Relaxed point defects in ScInTe3 (Cmc21)

Each is one defect in a periodic cell, named by the atoms that it adds and removes. Nearby atoms may have rearranged, and its site needn't be the most stable one. Unless it was free, the lattice is the bulk crystal's, which may come from another functional.

Mo in place of one Sc atom (In10MoSc9Te30, atomic moments summing to 2.7 μB), relaxed in HSE06:
50
Lattice="8.5618 0 -7.0651 6.4213 10.9147 0 6.4213 -10.9147 7.0651" pbc="T T T"
In 12.859 8.301 -6.5
Te 10.609 2.326 -5.734
Te 8.591 -1.313 -5.274
Te 12.843 5.857 -5.077
Sc 12.859 -3.689 -3.496
Sc 10.711 7.233 -3.535
Sc 14.99 7.241 -3.522
In 6.42 2.632 -3.002
In 10.671 2.632 -3.005
In 14.968 2.613 -2.985
Te 8.571 8.608 -2.153
Te 6.426 -2.295 -2.149
Te 10.716 -2.302 -2.134
Te 14.989 -2.272 -2.14
Te 4.277 1.32 -1.776
Te 8.55 1.312 -1.754
Te 12.814 1.306 -1.777
Te 17.121 1.314 -1.758
Te 12.909 -5.883 -1.49
Te 14.99 5.043 -1.543
Te 6.413 5.051 -1.534
Te 10.699 5.05 -1.539
Sc 10.726 -7.247 -0.004
Mo 14.985 -7.152 0.043
Sc 4.26 3.667 -0.006
Sc 8.556 3.66 0.002
Sc 12.842 3.657 -0.013
In 6.433 -2.627 0.565
In 10.708 -2.629 0.582
In 15.003 -2.595 0.577
In 8.582 8.271 0.563
Te 12.939 -8.585 1.335
Te 10.702 2.249 1.356
Te 6.404 2.264 1.366
Te 14.997 2.254 1.35
Te 4.292 -1.327 1.805
Te 8.57 -1.322 1.812
Te 12.849 -1.306 1.805
Te 17.153 -1.292 1.809
Te 6.417 -5.065 1.994
Te 10.687 -5.071 2.011
Te 14.983 -5.058 1.961
Te 8.568 5.843 2.013
Sc 12.843 -3.685 3.536
Sc 8.55 -3.688 3.569
In 8.559 -8.267 4.058
In 10.684 2.644 4.065
Te 10.708 -2.295 4.914
Te 6.418 -9.426 5.423
Te 8.497 -5.884 5.571

Mo in place of one Sc atom (In10MoSc9Te30, charge -1, atomic moments summing to 2 μB), relaxed in HSE06:
50
Lattice="8.5618 0 -7.0651 6.4213 10.9147 0 6.4213 -10.9147 7.0651" pbc="T T T"
In 12.855 8.287 -6.485
Te 10.59 2.325 -5.771
Te 8.587 -1.323 -5.258
Te 12.832 5.852 -5.056
Sc 12.861 -3.714 -3.461
Sc 10.699 7.222 -3.511
Sc 14.985 7.229 -3.501
In 14.981 2.618 -3.005
In 6.409 2.658 -3.039
In 10.677 2.675 -3.035
Te 6.424 -2.292 -2.132
Te 10.714 -2.299 -2.12
Te 14.992 -2.275 -2.12
Te 8.566 8.62 -2.131
Te 4.271 1.349 -1.781
Te 12.818 1.327 -1.804
Te 17.147 1.336 -1.787
Te 8.547 1.351 -1.776
Te 12.918 -5.872 -1.463
Te 14.991 5.048 -1.536
Te 6.407 5.062 -1.505
Te 10.705 5.077 -1.505
Sc 10.739 -7.263 -0.023
Mo 14.983 -7.146 0.041
Sc 12.84 3.64 -0.028
Sc 4.247 3.653 -0.005
Sc 8.561 3.656 -0.013
In 6.434 -2.656 0.581
In 10.708 -2.644 0.595
In 14.999 -2.617 0.598
In 8.58 8.256 0.582
Te 12.951 -8.59 1.288
Te 10.695 2.224 1.275
Te 15.003 2.243 1.289
Te 6.404 2.261 1.339
Te 4.296 -1.351 1.825
Te 8.568 -1.346 1.832
Te 12.846 -1.318 1.823
Te 17.149 -1.302 1.824
Te 6.416 -5.088 2.016
Te 10.693 -5.084 2.021
Te 14.983 -5.07 1.984
Te 8.566 5.834 2.032
Sc 8.554 -3.719 3.601
Sc 12.85 -3.707 3.562
In 8.564 -8.233 4.011
In 10.693 2.694 3.994
Te 10.709 -2.297 4.929
Te 6.415 -9.344 5.398
Te 8.492 -5.875 5.6

Mo in place of one Sc atom (In10MoSc9Te30, charge +3), loosely relaxed in HSE06:
50
Lattice="8.5618 0 -7.0651 6.4213 10.9147 0 6.4213 -10.9147 7.0651" pbc="T T T"
In 12.842 8.323 -6.475
Te 10.548 2.773 -5.767
Te 8.588 -1.3 -5.267
Te 12.789 5.844 -5.099
Sc 10.73 7.231 -3.486
Sc 15.001 7.238 -3.544
In 10.671 2.594 -2.978
In 14.982 2.605 -3.015
In 6.433 2.572 -2.922
Te 14.978 -2.368 -2.156
Te 6.443 -2.303 -2.159
Te 8.561 8.603 -2.163
Te 10.734 -2.372 -2.119
Te 12.832 1.278 -1.809
Te 8.588 1.241 -1.742
Te 4.26 1.281 -1.737
Te 17.121 1.315 -1.718
Te 15.085 5.029 -1.562
Te 6.518 5.053 -1.582
Te 13.059 -5.871 -1.545
Te 10.738 5.023 -1.544
Sc 4.368 3.728 -0.104
Sc 10.759 -7.224 -0.024
Sc 8.603 3.624 0.012
Sc 12.916 3.644 -0.041
Mo 14.781 -6.991 0.161
In 6.424 -2.605 0.558
In 10.675 -2.625 0.601
In 14.952 -2.487 0.56
In 8.582 8.283 0.554
Te 10.795 2.215 1.343
Te 15.087 2.24 1.346
Te 6.418 2.254 1.337
Te 13.052 -8.607 1.365
Te 4.284 -1.266 1.78
Te 8.548 -1.328 1.847
Te 12.806 -1.256 1.806
Te 17.116 -1.305 1.836
Te 6.384 -5.073 1.951
Te 10.714 -5.09 2.018
Te 14.884 -5.056 1.974
Te 8.568 5.833 1.985
Sc 8.529 -3.748 3.521
Sc 4.273 -3.639 3.453
Sc 12.767 -3.605 3.574
In 8.504 -8.4 4.069
In 10.714 2.503 4.053
Te 10.605 -2.328 4.936
Te 6.386 -9.414 5.586
Te 8.354 -5.992 5.585

Mo in place of one Sc atom (In10MoSc9Te30, charge +2, atomic moments summing to 1.3 μB), loosely relaxed in HSE06:
50
Lattice="8.5618 0 -7.0651 6.4213 10.9147 0 6.4213 -10.9147 7.0651" pbc="T T T"
In 12.854 8.309 -6.518
Te 10.613 2.355 -5.699
Te 8.587 -1.283 -5.299
Te 12.836 5.856 -5.087
Sc 10.726 7.246 -3.555
Sc 14.989 7.266 -3.56
In 14.962 2.581 -2.987
In 6.437 2.583 -2.876
In 10.68 2.612 -2.945
Te 6.43 -2.303 -2.153
Te 15.003 -2.297 -2.157
Te 8.574 8.573 -2.161
Te 10.725 -2.343 -2.128
Te 4.242 1.299 -1.751
Te 12.823 1.269 -1.763
Te 8.577 1.259 -1.701
Te 17.112 1.27 -1.746
Te 14.937 5.05 -1.591
Te 12.937 -5.928 -1.478
Te 6.427 5.064 -1.539
Te 10.686 5.055 -1.541
Sc 10.629 -7.208 -0.118
Sc 4.283 3.701 -0.043
Sc 8.562 3.663 0.022
Sc 12.828 3.653 -0.018
Mo 15 -7.241 0.105
In 6.443 -2.594 0.569
In 10.717 -2.644 0.588
In 15.01 -2.545 0.563
In 8.595 8.292 0.564
Te 14.995 2.265 1.342
Te 12.914 -8.315 1.41
Te 10.707 2.246 1.366
Te 6.39 2.275 1.36
Te 4.296 -1.312 1.822
Te 8.593 -1.322 1.828
Te 12.846 -1.287 1.794
Te 17.167 -1.264 1.799
Te 15.007 -5.041 1.909
Te 6.41 -5.06 1.971
Te 10.719 -5.115 2.001
Te 8.568 5.852 2.014
Sc 8.544 -3.71 3.544
Sc 12.853 -3.678 3.494
Sc 4.299 -3.7 3.563
In 8.556 -8.254 4.047
In 10.679 2.6 4.078
Te 10.706 -2.327 4.891
Te 6.438 -9.455 5.428
Te 8.441 -5.89 5.589

V in place of one Sc atom (In10Sc9Te30V, charge +2, atomic moments summing to 1.8 μB), relaxed in r2SCAN+rVV10:
50
Lattice="8.5618 0 -7.0651 6.4213 10.9147 0 6.4213 -10.9147 7.0651" pbc="T T T"
In 12.857 8.35 -6.492
Te 10.606 2.439 -5.701
Te 8.596 -1.231 -5.277
Te 12.832 5.865 -5.104
Sc 10.704 7.251 -3.566
Sc 14.991 7.266 -3.565
In 14.967 2.567 -2.978
In 6.424 2.588 -2.934
In 10.676 2.582 -2.948
Te 6.429 -2.32 -2.142
Te 10.717 -2.341 -2.121
Te 14.989 -2.329 -2.133
Te 8.567 8.598 -2.146
Te 12.828 1.225 -1.764
Te 17.121 1.236 -1.751
Te 4.251 1.268 -1.757
Te 8.553 1.225 -1.723
Te 14.98 5.044 -1.583
Te 6.43 5.074 -1.552
Te 10.703 5.053 -1.552
Te 12.919 -5.899 -1.51
Sc 10.693 -7.247 -0.078
Sc 4.289 3.687 -0.062
Sc 8.568 3.644 -0.016
Sc 12.843 3.632 -0.033
V 14.977 -7.209 0.072
In 6.439 -2.593 0.587
In 10.715 -2.611 0.604
In 15.002 -2.527 0.6
In 8.593 8.307 0.585
Te 12.955 -8.464 1.375
Te 6.402 2.279 1.362
Te 10.711 2.255 1.374
Te 15.011 2.271 1.367
Te 4.299 -1.256 1.821
Te 8.579 -1.274 1.828
Te 12.843 -1.217 1.808
Te 17.162 -1.207 1.818
Te 14.986 -5.047 1.914
Te 6.413 -5.081 1.964
Te 10.707 -5.095 1.99
Te 8.56 5.83 1.994
Sc 4.281 -3.691 3.537
Sc 8.542 -3.708 3.536
Sc 12.852 -3.654 3.489
In 8.516 -8.3 4.088
In 10.701 2.582 4.096
Te 10.694 -2.324 4.908
Te 12.833 1.375 5.458
Te 8.467 -5.876 5.565

V in place of one Sc atom (In10Sc9Te30V, atomic moments summing to 1.8 μB), relaxed in r2SCAN+rVV10:
50
Lattice="8.5618 0 -7.0651 6.4213 10.9147 0 6.4213 -10.9147 7.0651" pbc="T T T"
In 12.854 8.303 -6.5
Te 10.595 2.32 -5.713
Te 8.584 -1.26 -5.295
Te 12.843 5.846 -5.078
Sc 12.859 -3.674 -3.498
Sc 10.701 7.253 -3.549
Sc 14.988 7.275 -3.537
In 6.421 2.633 -2.969
In 10.683 2.633 -2.979
In 14.974 2.605 -2.985
Te 6.426 -2.271 -2.141
Te 10.714 -2.287 -2.124
Te 14.993 -2.254 -2.136
Te 8.563 8.64 -2.15
Te 4.262 1.294 -1.79
Te 8.554 1.269 -1.756
Te 12.826 1.264 -1.783
Te 17.137 1.279 -1.779
Te 14.987 5.061 -1.558
Te 12.923 -5.861 -1.482
Te 6.414 5.077 -1.53
Te 10.7 5.071 -1.534
Sc 10.714 -7.255 -0.047
Sc 8.559 3.644 0
Sc 12.844 3.632 -0.014
Sc 4.263 3.659 -0.026
V 14.972 -7.256 0.075
In 6.432 -2.622 0.578
In 10.708 -2.632 0.596
In 15.001 -2.597 0.585
In 8.583 8.284 0.572
Te 12.948 -8.574 1.357
Te 6.396 2.236 1.364
Te 10.699 2.23 1.37
Te 15.01 2.238 1.36
Te 4.288 -1.278 1.799
Te 8.571 -1.292 1.81
Te 12.85 -1.26 1.792
Te 17.154 -1.249 1.793
Te 14.989 -5.086 1.941
Te 6.415 -5.085 1.993
Te 10.694 -5.1 2.006
Te 8.564 5.834 2.013
Sc 12.857 -3.665 3.512
Sc 8.555 -3.69 3.572
In 8.535 -8.254 4.072
In 10.709 2.651 4.079
Te 10.712 -2.276 4.912
Te 12.84 1.399 5.395
Te 8.474 -5.862 5.593

V in place of one Sc atom (In10Sc9Te30V, charge -2, atomic moments summing to 3.2 μB), relaxed in r2SCAN+rVV10:
50
Lattice="8.5618 0 -7.0651 6.4213 10.9147 0 6.4213 -10.9147 7.0651" pbc="T T T"
In 12.859 8.288 -6.521
Te 10.62 2.297 -5.698
Te 8.588 -1.295 -5.289
Te 12.83 5.837 -5.06
Sc 10.679 7.255 -3.551
Sc 12.854 -3.675 -3.495
Sc 14.979 7.264 -3.53
In 6.398 2.633 -2.991
In 10.687 2.631 -2.991
In 14.983 2.632 -2.968
Te 6.417 -2.263 -2.176
Te 10.704 -2.258 -2.171
Te 14.988 -2.242 -2.155
Te 8.56 8.665 -2.179
Te 4.259 1.292 -1.767
Te 8.544 1.291 -1.751
Te 12.836 1.278 -1.776
Te 17.143 1.292 -1.782
Te 12.891 -5.845 -1.487
Te 6.409 5.069 -1.518
Te 10.703 5.072 -1.519
Te 14.996 5.068 -1.524
Sc 10.762 -7.266 0.018
V 14.987 -7.186 0.022
Sc 12.847 3.644 0.003
Sc 4.227 3.653 0.013
Sc 8.554 3.657 0.008
In 8.577 8.259 0.549
In 6.428 -2.649 0.552
In 10.712 -2.639 0.558
In 15.002 -2.624 0.577
Te 12.93 -8.618 1.364
Te 6.402 2.242 1.384
Te 10.697 2.233 1.374
Te 15.003 2.24 1.373
Te 4.291 -1.31 1.789
Te 8.565 -1.309 1.79
Te 12.848 -1.28 1.788
Te 17.155 -1.269 1.782
Te 6.421 -5.099 2.015
Te 10.696 -5.089 2.017
Te 14.979 -5.092 1.967
Te 8.558 5.816 2.029
Sc 12.864 -3.665 3.521
Sc 8.564 -3.672 3.572
In 8.535 -8.25 4.088
In 10.724 2.666 4.087
Te 10.717 -2.246 4.882
Te 12.842 1.401 5.39
Te 8.517 -5.844 5.575

V in place of one Sc atom (In10Sc9Te30V, charge -1, atomic moments summing to 2.5 μB), relaxed in r2SCAN+rVV10:
50
Lattice="8.5618 0 -7.0651 6.4213 10.9147 0 6.4213 -10.9147 7.0651" pbc="T T T"
In 12.855 8.304 -6.492
Te 10.619 2.305 -5.712
Te 8.583 -1.266 -5.279
Te 12.834 5.846 -5.075
Sc 12.853 -3.682 -3.489
Sc 10.686 7.248 -3.546
Sc 14.979 7.261 -3.526
In 6.397 2.621 -3.004
In 10.689 2.623 -3.003
In 14.982 2.61 -2.98
Te 6.42 -2.274 -2.136
Te 10.706 -2.274 -2.128
Te 14.992 -2.258 -2.123
Te 8.562 8.651 -2.139
Te 4.258 1.283 -1.778
Te 8.546 1.286 -1.761
Te 12.834 1.269 -1.781
Te 17.142 1.279 -1.788
Te 12.889 -5.847 -1.512
Te 6.407 5.063 -1.533
Te 10.705 5.067 -1.533
Te 14.992 5.06 -1.547
Sc 10.756 -7.277 -0.011
V 14.983 -7.188 0.011
Sc 4.229 3.637 -0.01
Sc 8.555 3.645 -0.014
Sc 12.848 3.631 -0.016
In 6.43 -2.626 0.584
In 10.713 -2.621 0.593
In 15 -2.61 0.602
In 8.578 8.288 0.58
Te 12.923 -8.61 1.35
Te 6.404 2.247 1.369
Te 10.696 2.239 1.361
Te 15.005 2.245 1.358
Te 4.291 -1.279 1.801
Te 8.569 -1.286 1.806
Te 12.85 -1.259 1.806
Te 17.152 -1.247 1.799
Te 6.421 -5.084 1.996
Te 10.699 -5.082 2
Te 14.982 -5.084 1.959
Te 8.557 5.835 2.007
Sc 12.864 -3.677 3.528
Sc 8.568 -3.688 3.58
In 8.533 -8.265 4.074
In 10.724 2.65 4.077
Te 10.72 -2.263 4.92
Te 12.843 1.396 5.385
Te 8.513 -5.851 5.556

V in place of one Sc atom (In10Sc9Te30V, charge +1, atomic moments summing to 1.2 μB), relaxed in r2SCAN+rVV10:
50
Lattice="8.5618 0 -7.0651 6.4213 10.9147 0 6.4213 -10.9147 7.0651" pbc="T T T"
In 12.855 8.316 -6.504
Te 10.6 2.38 -5.702
Te 8.589 -1.253 -5.294
Te 12.836 5.852 -5.087
Sc 10.703 7.252 -3.553
Sc 14.989 7.271 -3.55
Sc 12.853 -3.681 -3.506
In 10.677 2.608 -2.953
In 14.968 2.587 -2.981
In 6.423 2.61 -2.944
Te 6.426 -2.288 -2.144
Te 10.714 -2.311 -2.121
Te 14.994 -2.281 -2.138
Te 8.566 8.624 -2.15
Te 12.826 1.245 -1.774
Te 4.251 1.283 -1.774
Te 17.125 1.257 -1.765
Te 8.55 1.249 -1.731
Te 14.978 5.053 -1.568
Te 12.923 -5.887 -1.496
Te 6.422 5.079 -1.538
Te 10.699 5.065 -1.539
Sc 10.698 -7.247 -0.069
Sc 8.561 3.647 0.004
Sc 12.84 3.632 -0.018
Sc 4.277 3.679 -0.046
V 14.988 -7.234 0.079
In 6.435 -2.602 0.58
In 10.715 -2.629 0.6
In 15.004 -2.569 0.587
In 8.589 8.287 0.575
Te 12.952 -8.5 1.366
Te 10.703 2.235 1.372
Te 6.396 2.253 1.362
Te 15.007 2.251 1.357
Te 4.29 -1.27 1.811
Te 8.579 -1.283 1.815
Te 12.85 -1.242 1.794
Te 17.162 -1.235 1.799
Te 14.989 -5.066 1.926
Te 6.416 -5.078 1.976
Te 10.702 -5.102 2.003
Te 8.566 5.829 2.01
Sc 12.858 -3.657 3.498
Sc 8.547 -3.694 3.552
In 8.521 -8.276 4.073
In 10.707 2.611 4.088
Te 10.704 -2.294 4.904
Te 12.84 1.386 5.427
Te 8.468 -5.869 5.575

V in place of one Sc atom (In10Sc9Te30V, atomic moments summing to 1.8 μB), relaxed in HSE06:
50
Lattice="8.5618 0 -7.0651 6.4213 10.9147 0 6.4213 -10.9147 7.0651" pbc="T T T"
In 12.859 8.3 -6.507
Te 10.599 2.337 -5.723
Te 8.588 -1.304 -5.28
Te 12.845 5.859 -5.079
Sc 12.859 -3.694 -3.492
Sc 10.703 7.233 -3.542
Sc 14.988 7.254 -3.526
In 6.422 2.639 -2.987
In 10.675 2.636 -2.994
In 14.969 2.611 -2.992
Te 6.421 -2.292 -2.15
Te 8.57 8.616 -2.157
Te 10.717 -2.304 -2.131
Te 14.994 -2.273 -2.145
Te 4.271 1.33 -1.783
Te 8.55 1.308 -1.753
Te 12.818 1.305 -1.779
Te 17.122 1.316 -1.763
Te 14.987 5.046 -1.554
Te 12.927 -5.885 -1.483
Te 6.413 5.06 -1.527
Te 10.698 5.054 -1.535
Sc 10.716 -7.236 -0.03
Sc 4.257 3.677 -0.019
Sc 8.557 3.659 0.005
Sc 12.845 3.655 -0.008
V 14.979 -7.22 0.077
In 6.437 -2.622 0.565
In 10.707 -2.632 0.586
In 15.001 -2.607 0.571
In 8.584 8.281 0.561
Te 12.947 -8.553 1.345
Te 6.392 2.263 1.359
Te 10.703 2.255 1.366
Te 15.005 2.263 1.36
Te 4.294 -1.326 1.807
Te 8.572 -1.325 1.82
Te 12.853 -1.306 1.8
Te 17.151 -1.296 1.799
Te 14.988 -5.068 1.949
Te 6.418 -5.064 1.991
Te 10.693 -5.08 2.008
Te 8.564 5.848 2.009
Sc 12.858 -3.689 3.522
Sc 8.557 -3.7 3.575
In 8.538 -8.257 4.069
In 10.698 2.646 4.076
Te 10.718 -2.303 4.907
Te 12.836 1.454 5.411
Te 8.469 -5.88 5.587

V in place of one Sc atom (In10Sc9Te30V, charge -1, atomic moments summing to 2.6 μB), relaxed in HSE06:
50
Lattice="8.5618 0 -7.0651 6.4213 10.9147 0 6.4213 -10.9147 7.0651" pbc="T T T"
In 12.857 8.303 -6.501
Te 10.641 2.313 -5.716
Te 8.583 -1.306 -5.263
Te 12.837 5.865 -5.073
Sc 12.852 -3.704 -3.483
Sc 10.683 7.231 -3.541
Sc 14.982 7.239 -3.517
In 6.392 2.623 -3.015
In 10.686 2.626 -3.015
In 14.979 2.615 -2.988
Te 6.418 -2.298 -2.148
Te 10.709 -2.291 -2.136
Te 14.992 -2.279 -2.133
Te 8.567 8.629 -2.143
Te 4.261 1.318 -1.764
Te 8.545 1.322 -1.758
Te 12.829 1.312 -1.767
Te 17.133 1.316 -1.774
Te 12.879 -5.864 -1.518
Te 6.408 5.047 -1.534
Te 14.987 5.044 -1.544
Te 10.704 5.053 -1.538
Sc 10.752 -7.258 0
V 14.984 -7.174 0.026
Sc 4.231 3.658 -0.002
Sc 8.554 3.663 -0.012
Sc 12.844 3.657 -0.006
In 6.435 -2.627 0.569
In 10.716 -2.62 0.581
In 15 -2.616 0.588
In 8.577 8.288 0.571
Te 12.903 -8.603 1.347
Te 6.408 2.275 1.363
Te 10.695 2.27 1.36
Te 14.997 2.275 1.356
Te 4.298 -1.326 1.81
Te 8.572 -1.323 1.815
Te 12.854 -1.299 1.813
Te 17.15 -1.29 1.804
Te 6.422 -5.06 1.996
Te 10.699 -5.06 1.998
Te 14.982 -5.056 1.971
Te 8.557 5.852 2
Sc 12.868 -3.696 3.534
Sc 8.571 -3.702 3.587
In 8.528 -8.269 4.075
In 10.721 2.649 4.078
Te 10.727 -2.287 4.914
Te 12.838 1.422 5.376
Te 8.524 -5.869 5.544

V in place of one Sc atom (In10Sc9Te30V, charge +2, atomic moments summing to 1.8 μB), relaxed in HSE06:
50
Lattice="8.5618 0 -7.0651 6.4213 10.9147 0 6.4213 -10.9147 7.0651" pbc="T T T"
In 12.864 8.356 -6.49
Te 10.617 2.437 -5.712
Te 8.599 -1.265 -5.259
Te 12.839 5.883 -5.104
Sc 10.707 7.233 -3.559
Sc 14.986 7.244 -3.554
In 6.419 2.599 -2.965
In 10.669 2.591 -2.97
In 14.967 2.565 -2.981
Te 10.72 -2.364 -2.131
Te 14.991 -2.36 -2.138
Te 6.428 -2.342 -2.146
Te 8.569 8.565 -2.149
Te 4.262 1.306 -1.751
Te 12.818 1.269 -1.758
Te 8.545 1.27 -1.727
Te 17.113 1.271 -1.725
Te 10.698 5.041 -1.55
Te 14.977 5.027 -1.583
Te 12.924 -5.912 -1.516
Te 6.426 5.055 -1.547
Sc 10.699 -7.228 -0.057
Sc 4.28 3.7 -0.042
Sc 8.566 3.66 -0.012
Sc 12.841 3.657 -0.031
V 14.984 -7.166 0.055
In 6.443 -2.592 0.577
In 10.713 -2.599 0.591
In 15.006 -2.545 0.589
In 8.589 8.314 0.578
Te 12.949 -8.463 1.357
Te 6.402 2.303 1.363
Te 10.715 2.284 1.375
Te 15.007 2.304 1.37
Te 4.304 -1.3 1.827
Te 8.58 -1.297 1.831
Te 12.851 -1.268 1.817
Te 17.156 -1.249 1.822
Te 14.988 -5.036 1.938
Te 6.416 -5.064 1.964
Te 10.703 -5.071 1.984
Te 8.556 5.85 1.985
Sc 4.284 -3.712 3.536
Sc 8.548 -3.716 3.532
Sc 12.851 -3.686 3.501
In 8.519 -8.305 4.089
In 10.689 2.579 4.096
Te 10.701 -2.364 4.913
Te 12.828 1.42 5.459
Te 8.464 -5.89 5.559

V in place of one Sc atom (In10Sc9Te30V, charge -2, atomic moments summing to 3.2 μB), relaxed in HSE06:
50
Lattice="8.5618 0 -7.0651 6.4213 10.9147 0 6.4213 -10.9147 7.0651" pbc="T T T"
In 12.861 8.286 -6.534
Te 10.652 2.304 -5.7
Te 8.587 -1.338 -5.271
Te 12.835 5.853 -5.057
Sc 10.679 7.24 -3.55
Sc 12.847 -3.695 -3.493
Sc 14.981 7.244 -3.524
In 6.393 2.637 -3.002
In 10.686 2.635 -3.001
In 14.985 2.631 -2.974
Te 6.415 -2.288 -2.188
Te 10.704 -2.275 -2.186
Te 14.988 -2.272 -2.172
Te 8.566 8.644 -2.19
Te 12.834 1.327 -1.753
Te 17.133 1.32 -1.757
Te 4.265 1.329 -1.748
Te 8.543 1.333 -1.744
Te 12.875 -5.862 -1.502
Te 14.984 5.049 -1.523
Te 6.415 5.054 -1.52
Te 10.705 5.056 -1.524
Sc 10.751 -7.245 0.025
V 14.985 -7.172 0.042
Sc 4.234 3.678 0.02
Sc 8.554 3.68 0.012
Sc 12.843 3.673 0.021
In 6.434 -2.649 0.539
In 10.718 -2.637 0.544
In 8.579 8.264 0.538
In 15 -2.632 0.561
Te 12.897 -8.613 1.363
Te 6.407 2.271 1.377
Te 10.694 2.267 1.376
Te 14.996 2.272 1.375
Te 4.297 -1.357 1.802
Te 8.57 -1.349 1.802
Te 12.854 -1.321 1.799
Te 17.152 -1.314 1.789
Te 6.421 -5.076 2.018
Te 10.699 -5.068 2.011
Te 14.98 -5.062 1.984
Te 8.556 5.838 2.018
Sc 12.869 -3.682 3.524
Sc 8.57 -3.689 3.573
In 8.532 -8.254 4.092
In 10.717 2.663 4.094
Te 10.724 -2.273 4.868
Te 12.836 1.423 5.375
Te 8.528 -5.861 5.558

Mn in place of one In atom (In9MnSc10Te30, charge +4, atomic moments summing to 1.2 μB), loosely relaxed in r2SCAN+rVV10:
50
Lattice="8.5618 0 -7.0651 6.4213 10.9147 0 6.4213 -10.9147 7.0651" pbc="T T T"
In 12.912 8.309 -6.576
Te 10.71 2.308 -5.68
Te 8.514 -1.194 -5.239
Te 12.824 5.886 -5.127
Sc 12.816 -3.654 -3.506
Sc 10.705 7.256 -3.488
Sc 14.976 7.271 -3.548
In 6.418 2.508 -2.962
In 10.683 2.512 -2.94
In 14.97 2.601 -2.936
Te 6.411 -2.219 -2.175
Te 10.68 -2.21 -2.149
Te 8.596 8.65 -2.1
Te 15.003 -2.395 -1.736
Te 4.277 1.207 -1.704
Te 8.545 1.198 -1.673
Te 12.851 1.228 -1.688
Te 17.093 1.213 -1.722
Te 12.825 -5.893 -1.573
Te 6.486 5.016 -1.614
Te 10.703 5.02 -1.593
Te 14.976 5.075 -1.544
Sc 14.973 -7.332 -0.081
Sc 10.7 -7.282 -0.015
Sc 4.285 3.661 -0.045
Sc 8.592 3.652 0.017
Sc 12.859 3.665 0.023
In 10.666 -2.619 0.563
In 6.414 -2.483 0.585
In 8.584 8.428 0.64
Mn 14.925 -2.621 0.684
Te 12.851 -8.68 1.37
Te 10.728 2.22 1.379
Te 14.99 2.25 1.379
Te 6.43 2.295 1.393
Te 16.879 -1.411 1.567
Te 13.058 -1.324 1.604
Te 15.006 -4.844 1.773
Te 4.317 -1.185 1.928
Te 8.587 -1.22 1.87
Te 6.418 -4.969 1.991
Te 10.733 -5.049 1.998
Te 8.565 5.908 1.97
Sc 8.613 -3.67 3.528
Sc 12.873 -3.648 3.582
In 8.571 -8.364 4.107
In 10.683 2.544 4.11
Te 10.744 -2.171 4.833
Te 12.847 1.195 5.314
Te 8.553 -5.883 5.485

Mn in place of one In atom (In9MnSc10Te30, charge +2, atomic moments summing to 2.5 μB), relaxed in r2SCAN+rVV10:
50
Lattice="8.5618 0 -7.0651 6.4213 10.9147 0 6.4213 -10.9147 7.0651" pbc="T T T"
In 12.841 8.325 -6.518
Te 10.709 2.299 -5.678
Te 8.525 -1.217 -5.245
Te 12.834 5.87 -5.112
Sc 12.836 -3.654 -3.518
Sc 10.699 7.246 -3.515
Sc 14.977 7.272 -3.535
In 6.415 2.557 -2.955
In 14.971 2.613 -2.957
In 10.694 2.555 -2.94
Te 6.405 -2.234 -2.161
Te 10.698 -2.24 -2.133
Te 8.587 8.651 -2.115
Te 15.021 -2.42 -1.957
Te 4.274 1.217 -1.732
Te 8.551 1.229 -1.713
Te 12.857 1.234 -1.727
Te 17.093 1.222 -1.742
Te 12.849 -5.893 -1.585
Te 6.454 5.041 -1.577
Te 10.699 5.044 -1.563
Te 14.984 5.077 -1.55
Sc 10.696 -7.274 -0.031
Sc 14.983 -7.304 -0.043
Sc 4.301 3.642 -0.026
Sc 8.576 3.645 -0.001
Sc 12.852 3.658 -0.019
In 10.717 -2.585 0.596
In 6.413 -2.522 0.59
In 8.571 8.382 0.626
Mn 14.968 -2.633 0.655
Te 12.839 -8.634 1.376
Te 6.43 2.263 1.385
Te 10.729 2.251 1.371
Te 14.986 2.266 1.374
Te 12.961 -1.281 1.739
Te 17.012 -1.312 1.73
Te 8.58 -1.231 1.85
Te 14.991 -4.976 1.874
Te 4.294 -1.201 1.884
Te 10.723 -5.053 1.984
Te 6.414 -5.016 1.967
Te 8.564 5.886 1.983
Sc 8.583 -3.676 3.519
Sc 12.877 -3.656 3.554
In 8.569 -8.336 4.099
In 10.677 2.546 4.099
Te 10.731 -2.226 4.876
Te 12.847 1.214 5.301
Te 8.56 -5.875 5.5

Mn in place of one In atom (In9MnSc10Te30, atomic moments summing to 3.8 μB), loosely relaxed in r2SCAN+rVV10:
50
Lattice="8.5618 0 -7.0651 6.4213 10.9147 0 6.4213 -10.9147 7.0651" pbc="T T T"
In 12.822 8.336 -6.493
Te 10.71 2.311 -5.681
Te 8.559 -1.236 -5.271
Te 12.844 5.864 -5.09
Sc 10.691 7.286 -3.574
Sc 12.847 -3.637 -3.52
Sc 14.972 7.286 -3.538
In 6.414 2.593 -2.957
In 10.697 2.594 -2.953
In 14.975 2.615 -2.967
Te 6.413 -2.267 -2.141
Te 10.699 -2.272 -2.13
Te 8.58 8.639 -2.12
Te 15.005 -2.539 -1.941
Te 4.279 1.247 -1.739
Te 17.091 1.225 -1.744
Te 8.558 1.255 -1.742
Te 12.853 1.255 -1.744
Te 12.828 -5.903 -1.577
Te 6.436 5.065 -1.572
Te 10.703 5.064 -1.568
Te 14.981 5.07 -1.552
Sc 10.686 -7.27 -0.014
Sc 14.973 -7.266 -0.017
Sc 4.307 3.669 -0.025
Sc 8.573 3.667 -0.014
Sc 12.84 3.668 -0.009
In 6.439 -2.566 0.585
In 10.732 -2.579 0.601
In 8.578 8.336 0.603
Mn 15.006 -2.639 0.684
Te 12.837 -8.637 1.382
Te 6.435 2.271 1.377
Te 10.71 2.255 1.369
Te 14.975 2.259 1.38
Te 12.94 -1.301 1.739
Te 17.07 -1.293 1.755
Te 4.308 -1.232 1.837
Te 8.579 -1.231 1.823
Te 14.981 -5.005 1.939
Te 10.702 -5.061 1.984
Te 6.417 -5.04 1.984
Te 8.558 5.863 1.989
Sc 8.578 -3.636 3.523
Sc 12.869 -3.628 3.498
In 8.559 -8.334 4.099
In 10.674 2.549 4.096
Te 10.731 -2.272 4.91
Te 12.839 1.24 5.316
Te 8.562 -5.88 5.497
